Relaxed surfaces of AgLuSe2 (Pnma)

Miller indices refer to the conventional cell with roughly a = 13.8 Å, b = 4.1 Å, c = 6.9 Å. A slab's termination, or an adsorbate's site, needn't be the most stable one. Unless it was free, the lattice is the bulk crystal's, which may come from another functional.

A (011) slab (12 Ag, 12 Lu and 24 Se atoms), relaxed in r2SCAN with the first 20 atoms held:
48
Lattice="8.0429 0 0 0 13.7649 0 0 0 26.2031" pbc="T T F"
Se 4.476 9.963 11.163
Se 0.455 10.684 11.163
Se 5.033 3.08 11.496
Se 1.011 3.802 11.496
Ag 5.718 7.791 11.907
Ag 1.697 12.856 11.907
Lu 2.216 8.763 12.217
Lu 6.237 11.884 12.217
Se 7.485 0.547 12.963
Se 3.464 6.336 12.963
Se 7.947 7.429 13.24
Se 3.926 13.218 13.24
Lu 5.173 1.881 13.986
Lu 1.152 5.002 13.986
Ag 1.671 0.909 14.297
Ag 5.692 5.974 14.297
Se 2.356 9.963 14.707
Se 6.378 10.684 14.707
Se 2.913 3.08 15.04
Se 6.935 3.802 15.04
Se 6.508 10.003 7.565
Se 2.486 10.644 7.565
Lu 4.304 8.947 8.694
Lu 0.282 11.7 8.694
Ag 7.695 8.236 8.948
Ag 3.674 12.412 8.948
Se 1.424 0.517 9.269
Se 5.445 6.365 9.269
Se 1.985 7.396 9.702
Se 6.007 13.251 9.702
Ag 3.627 1.078 10.526
Ag 7.648 5.805 10.526
Lu 7.368 1.704 10.597
Lu 3.346 5.178 10.597
Lu 0.022 8.587 15.606
Lu 4.043 12.061 15.606
Ag 3.762 7.96 15.677
Ag 7.784 12.687 15.677
Se 5.404 0.514 16.502
Se 1.383 6.369 16.502
Se 5.966 7.4 16.934
Se 1.944 13.248 16.934
Ag 7.737 1.353 17.255
Ag 3.715 5.529 17.255
Lu 3.086 2.065 17.509
Lu 7.107 4.817 17.509
Se 0.882 3.121 18.638
Se 4.903 3.762 18.638
